Relaxed surfaces of ZnSiAs2 (I-42d)

Miller indices refer to the conventional cell with roughly a = 5.6 Å, c = 10.9 Å. A slab's termination, or an adsorbate's site, needn't be the most stable one. Unless it was free, the lattice is the bulk crystal's, which may come from another functional.

A (110) slab (12 As, 6 Si and 6 Zn atoms), relaxed in r2SCAN:
24
Lattice="6.7497 0 0 -2.0942 6.4166 0 0 0 23.9511" pbc="T T F"
As 2.388 5.685 6.603
As -0.085 2.369 6.974
Si 6.382 0.088 7.489
Zn 2.109 3.442 7.466
Zn 1.463 6.353 8.84
As -0.895 5.557 8.919
Si -0.984 3.185 8.991
As 3.54 2.382 9.108
As 0.148 2.418 10.944
Si 2.405 3.141 11.042
As 2.431 5.509 10.97
Zn -2.019 6.393 10.983
Si 1.358 6.349 12.91
As 3.478 2.301 12.981
Zn -0.972 3.185 12.968
As -0.899 5.626 13.007
As 2.493 5.59 14.843
As 0.152 2.349 15.032
Si -2.031 6.393 14.96
Zn 2.51 3.145 15.111
Zn 3.156 0.233 16.485
Si 5.335 3.296 16.462
As -1.133 5.577 16.977
As 3.435 2.477 17.348

A (102) slab (24 As, 12 Si and 12 Zn atoms), relaxed in r2SCAN:
48
Lattice="5.6056 0 0 0 15.6549 0 0 0 23.8214" pbc="T T F"
As 4.153 2.089 6.635
As 4.31 5.855 6.805
As 3.963 13.685 6.769
As 4.128 9.633 6.976
Zn 5.216 0.003 7.395
Zn 5.284 11.786 7.441
Si 5.257 3.833 7.5
Si 5.34 7.769 7.614
Si 2.95 13.644 8.845
Zn 2.982 1.864 8.852
Zn 2.882 5.771 8.899
As 1.428 3.814 9.015
As 1.538 7.801 9.011
Si 2.867 9.775 8.975
As 1.552 11.714 8.97
As 1.505 15.547 8.966
As 4.37 1.841 10.904
As 4.295 5.691 10.926
As 4.21 9.703 10.93
As 4.269 13.659 10.851
Si 0.114 15.535 10.907
Si 0.104 3.794 10.988
Zn 0.044 7.729 11.008
Zn 0.101 11.666 10.952
Zn 2.847 1.804 12.814
Si 2.906 5.738 12.834
As 1.492 3.842 12.895
As 1.567 7.691 12.917
Si 2.917 9.653 12.914
Zn 2.904 13.522 12.869
As 1.408 15.484 12.892
As 1.466 11.529 12.971
As 4.341 1.731 14.81
As 4.23 5.718 14.807
Si 0.064 15.412 14.846
Zn 0.079 3.761 14.923
As 4.308 9.64 14.855
As 4.355 13.473 14.851
Zn 0.179 7.668 14.969
Si 0.147 11.543 14.977
Si 2.538 1.763 16.208
Si 2.454 5.699 16.322
Zn 2.413 9.53 16.426
Zn 2.482 13.401 16.38
As 1.325 15.555 16.845
As 1.507 3.677 17.017
As 1.161 11.503 17.053
As 1.35 7.444 17.186

A (101) slab (24 As, 12 Si and 12 Zn atoms), relaxed in r2SCAN:
48
Lattice="5.6056 0 0 0 12.2804 0 0 0 28.9026" pbc="T T F"
As 4.642 10.901 7.156
As 0.957 0.11 8.005
Zn 5.278 8.725 8.001
Zn 2.506 4.508 8.092
As 4.22 6.469 8.24
Si 2.858 10.975 8.807
Si 0.267 4.836 8.906
As 4.315 3.07 9.299
As 1.633 9.01 9.412
Si 5.48 1.042 9.965
Si 2.912 7.176 10.163
As 4.072 11.605 10.727
As 1.431 5.487 10.854
Zn 0.042 9.746 11.239
Zn 2.888 3.564 11.286
As 1.295 1.733 11.807
As 4.208 7.888 11.997
Zn 2.712 12.181 12.62
Zn 5.601 6.025 12.72
As 4.197 4.12 13.296
As 1.372 10.25 13.251
Si 0.024 2.31 13.758
Si 2.8 8.458 13.831
As 4.318 0.446 14.384
As 1.515 6.588 14.519
Si 2.827 4.724 15.145
Si 5.603 10.857 15.072
As 1.395 2.914 15.606
As 4.174 9.064 15.652
Zn 2.799 1.009 16.182
Zn 5.515 7.134 16.283
As 1.405 11.427 16.906
As 4.098 5.302 17.096
Zn 0.085 3.471 17.617
Zn 2.844 9.569 17.663
As 4.234 1.548 18.049
As 1.269 7.71 18.176
Si 0.11 12.139 18.74
Si 2.677 5.993 18.938
As 4.436 10.305 19.491
As 1.512 3.964 19.604
Si 3.07 2.199 19.996
Si 0.055 8.34 20.095
As 1.417 0.565 20.663
Zn 5.309 2.526 20.811
As 3.76 6.925 20.897
Zn 2.475 10.59 20.902
As 1.84 8.413 21.747

A (100) slab (16 As, 8 Si and 8 Zn atoms), relaxed in r2SCAN:
32
Lattice="5.6056 0 0 0 10.9264 0 0 0 25.1512" pbc="T T F"
As 4.509 10.327 6.917
As 0.748 1.156 7.073
Si 2.739 0.171 8.406
Si 5.205 2.796 8.523
Zn 5.245 8.698 8.553
Zn 3.481 4.551 8.671
As 1.293 4.015 9.701
As 4.242 6.759 9.711
As 1.569 9.5 9.729
As 4.037 1.368 9.962
Si 0.085 5.467 11.126
Si 2.855 8.113 11.133
Zn 5.602 10.846 11.129
Zn 2.669 2.777 11.311
As 1.486 6.779 12.477
As 4.301 4.089 12.569
As 4.107 9.552 12.582
As 1.317 1.316 12.674
Zn 0.134 8.24 13.84
Si 2.718 0.004 14.026
Si 5.553 2.649 14.018
Zn 2.806 5.383 14.022
As 4.372 6.831 15.189
As 4.167 1.295 15.44
As 1.234 4.037 15.423
As 1.509 9.478 15.451
Zn 4.927 10.014 16.48
Zn 3.164 3.235 16.599
Si 3.204 8.259 16.628
Si 0.064 5.634 16.746
As 2.054 6.619 18.078
As 3.899 4.864 18.234

A (101) slab (24 As, 12 Si and 12 Zn atoms), relaxed in r2SCAN with the first 24 atoms held:
48
Lattice="6.7497 0 0 -2.0942 10.1989 0 0 0 29.526" pbc="T T F"
Zn 4.422 1.063 11.334
Zn 0 6.162 11.334
As 3.346 3.173 11.958
As -1.076 8.272 11.958
Zn 1.047 2.603 12.581
Zn 3.375 7.702 12.581
As -0.088 4.662 13.268
As 2.239 9.761 13.268
Si 4.422 4.144 13.828
Si 0 9.243 13.828
As 0.959 1.024 14.451
As 3.287 6.123 14.451
Si 5.469 0.585 15.075
Si 1.047 5.684 15.075
As 4.393 2.616 15.634
As -0.029 7.716 15.634
Zn 2.094 2.125 16.322
Zn 4.422 7.225 16.322
As 1.019 4.236 16.945
As 3.346 9.335 16.945
Zn 5.469 3.666 17.568
Zn 1.047 8.765 17.568
As 2.006 0.625 18.256
As 4.334 5.724 18.256
As 1.618 6.492 7.223
Zn -0.605 6.982 8.016
As 2.121 4.158 8.122
As 4.611 8.826 8.16
Si 2.444 8.052 8.899
Si 0.248 3.391 9.328
As 1.309 10.157 9.256
As 5.491 5.095 9.438
Si -0.874 9.654 9.991
Si 3.298 4.692 10.168
As 0.035 1.493 10.601
As 2.296 6.684 10.785
Si 2.105 5.175 18.842
Si 6.565 0.071 18.851
As 5.356 2.043 19.414
As 0.91 7.179 19.503
Si -1.38 6.794 20.132
Si 3.234 1.236 20.157
As 2.051 3.406 20.618
Zn 2.029 9.067 20.658
As 4.486 8.938 20.793
Zn -0.375 3.59 20.977
Zn 3.652 4.638 21.771
As -1.061 5.601 22.176
